Relaxed crystal structures

Sc2Nb3Si4 (Pnma), relaxed in r2SCAN:
{"group": "Pnma", "cell": {"a": 6.698, "b": 13.106, "c": 6.894}, "sites": [["Sc", "8d", -0.0027, 0.0964, 0.1744], ["Nb", "4c", 0.162, 0.25, 0.5057], ["Nb", "8d", 0.1632, 0.6252, 0.3239], ["Si", "4c", 0.0399, 0.25, 0.8869], ["Si", "4c", 0.2941, 0.25, 0.1354], ["Si", "8d", 0.1672, 0.0392, 0.5323]]}

Zr2Nb3Si4 (Pnma), relaxed in r2SCAN:
{"group": "Pnma", "cell": {"a": 6.694, "b": 13.076, "c": 6.866}, "sites": [["Zr", "8d", 0.001, 0.095, 0.1729], ["Nb", "4c", 0.1616, 0.25, 0.5036], ["Nb", "8d", 0.1638, 0.6237, 0.3271], ["Si", "4c", 0.0389, 0.25, 0.885], ["Si", "4c", 0.2941, 0.25, 0.1358], ["Si", "8d", 0.1691, 0.0383, 0.5367]]}

Zr2Nb3Si4 (P21/c), relaxed in r2SCAN:
{"group": "P2_1/c", "cell": {"a": 6.877, "b": 6.877, "c": 6.724, "beta": 109.2}, "sites": [["Zr", "4e", 0.19, 0.1717, 0.0637], ["Nb", "2d", 0.5, 0.5, 0], ["Nb", "4e", 0.2516, 0.6772, 0.2465], ["Si", "4e", 0.5086, 0.8748, 0.1284], ["Si", "4e", 0.0759, 0.5347, 0.857]]}

Zr2Nb3Si4 (P21/c), relaxed in PBEsol:
{"group": "P2_1/c", "cell": {"a": 6.835, "b": 6.834, "c": 6.681, "beta": 109.27}, "sites": [["Zr", "4e", 0.1891, 0.1711, 0.0629], ["Nb", "2d", 0.5, 0.5, 0], ["Nb", "4e", 0.2514, 0.6773, 0.2463], ["Si", "4e", 0.5099, 0.8739, 0.1294], ["Si", "4e", 0.0761, 0.5346, 0.8563]]}

Zr2Ti3Si4 (P41212), relaxed in r2SCAN:
{"group": "P4_12_12", "cell": {"a": 6.827, "c": 12.524}, "sites": [["Zr", "8b", 0.0012, 0.3439, 0.2173], ["Ti", "4a", 0.1711, 0.1711, 0], ["Ti", "8b", 0.0043, 0.8469, 0.1231], ["Si", "8b", 0.2929, 0.046, 0.1866], ["Si", "8b", 0.7942, 0.1351, 0.0723]]}

Zr2Nb3Si4 (P41212), relaxed in r2SCAN:
{"group": "P4_12_12", "cell": {"a": 6.877, "c": 12.696}, "sites": [["Zr", "8b", 0.0016, 0.3411, 0.218], ["Nb", "4a", 0.1701, 0.1701, 0], ["Nb", "8b", 0.0045, 0.8473, 0.1237], ["Si", "8b", 0.2973, 0.0454, 0.187], ["Si", "8b", 0.7913, 0.1345, 0.0725]]}

Zr3Nb2Si4 (P41212), relaxed in r2SCAN:
{"group": "P4_12_12", "cell": {"a": 6.954, "c": 12.819}, "sites": [["Zr", "8b", -0.0005, 0.3419, 0.2183], ["Zr", "4a", 0.1702, 0.1702, 0], ["Nb", "8b", 0.0032, 0.8475, 0.1228], ["Si", "8b", 0.2973, 0.0483, 0.1891], ["Si", "8b", 0.7901, 0.135, 0.0738]]}

Zr2V3Si4 (P21/c), relaxed in r2SCAN:
{"group": "P2_1/c", "cell": {"a": 6.615, "b": 6.606, "c": 6.495, "beta": 109.47}, "sites": [["Zr", "4e", 0.1901, 0.1705, 0.0605], ["V", "2d", 0.5, 0.5, 0], ["V", "4e", 0.2538, 0.6709, 0.2475], ["Si", "4e", 0.5, 0.8718, 0.1305], ["Si", "4e", 0.0812, 0.5423, 0.8606]]}

Zr2Ta3Si4 (P21/c), relaxed in r2SCAN:
{"group": "P2_1/c", "cell": {"a": 6.852, "b": 6.851, "c": 6.703, "beta": 109.27}, "sites": [["Zr", "4e", 0.1884, 0.1708, 0.0614], ["Ta", "2d", 0.5, 0.5, 0], ["Ta", "4e", 0.2519, 0.6767, 0.2463], ["Si", "4e", 0.5093, 0.8743, 0.1289], ["Si", "4e", 0.0764, 0.5348, 0.8568]]}
